Relaxed crystal structures

HgPdSe2 (P42/mmc), relaxed in r2SCAN+rVV10:
{"group": "P4_2/mmc", "cell": {"a": 3.889, "c": 13.261}, "sites": [["Pd", "2a", 0, 0, 0], ["Hg", "2f", 0.5, 0.5, 0.25], ["Se", "4i", 0, 0.5, 0.1156]]}

Hg2In2Se3 (R-3m), relaxed in r2SCAN+rVV10:
{"group": "R-3m", "cell": {"a": 4.031, "c": 37.085}, "sites": [["Se", "3a", 0, 0, 0], ["In", "6c", 0, 0, 0.286], ["Se", "6c", 0, 0, 0.4196], ["Hg", "6c", 0, 0, 0.1431]]}

HgInSe (R-3m), relaxed in r2SCAN+rVV10:
{"group": "R-3m", "cell": {"a": 3.988, "c": 40.272}, "sites": [["In", "6c", 0, 0, 0.0346], ["Se", "6c", 0, 0, 0.4001], ["Hg", "6c", 0, 0, 0.1949]]}

Hg2SnSe2 (R-3m), relaxed in r2SCAN+rVV10:
{"group": "R-3m", "cell": {"a": 4.043, "c": 26.398}, "sites": [["Sn", "3a", 0, 0, 0], ["Se", "6c", 0, 0, 0.3968], ["Hg", "6c", 0, 0, 0.1995]]}

PbHg2Se2 (C2/m), relaxed in r2SCAN+rVV10:
{"group": "C2/m", "cell": {"a": 7.231, "b": 4.341, "c": 9.816, "beta": 114.17}, "sites": [["Pb", "2a", 0, 0, 0], ["Se", "4i", 0.4439, 0, 0.201], ["Hg", "4i", 0.8346, 0, 0.375]]}

Hg2SnSe2 (R-3m), no spin, relaxed in r2SCAN+rVV10:
{"group": "R-3m", "cell": {"a": 4.048, "c": 26.346}, "sites": [["Hg", "6c", 0, 0, 0.1995], ["Sn", "3a", 0, 0, 0], ["Se", "6c", 0, 0, 0.3966]]}

Hg2Se (P-3m1), relaxed in r2SCAN+rVV10:
{"group": "P-3m1", "cell": {"a": 4.038, "c": 5.093}, "sites": [["Hg", "2d", "1/3", "2/3", 0.3234], ["Se", "1a", 0, 0, 0]]}

Hg2Se (C2/c), relaxed in r2SCAN+rVV10:
{"group": "C2/c", "cell": {"a": 7.174, "b": 4.216, "c": 10.959, "beta": 99.92}, "sites": [["Hg", "8f", 0.186, 0.0731, 0.4031], ["Se", "4e", 0, 0.6724, 0.25]]}

Hg2Se (R-3m), relaxed in r2SCAN+rVV10:
{"group": "R-3m", "cell": {"a": 4.018, "c": 17.766}, "sites": [["Hg", "6c", 0, 0, 0.4256], ["Se", "3a", 0, 0, 0]]}

Hg2CdSe2 (R-3m), relaxed in PBEsol:
{"group": "R-3m", "cell": {"a": 4.005, "c": 27.256}, "sites": [["Cd", "3a", 0, 0, 0], ["Se", "6c", 0, 0, 0.2744], ["Hg", "6c", 0, 0, 0.4515]]}

Hg3Se2 (R-3m), relaxed in r2SCAN+rVV10:
{"group": "R-3m", "cell": {"a": 4.011, "c": 27.737}, "sites": [["Hg", "3a", 0, 0, 0], ["Se", "6c", 0, 0, 0.273], ["Hg", "6c", 0, 0, 0.4523]]}
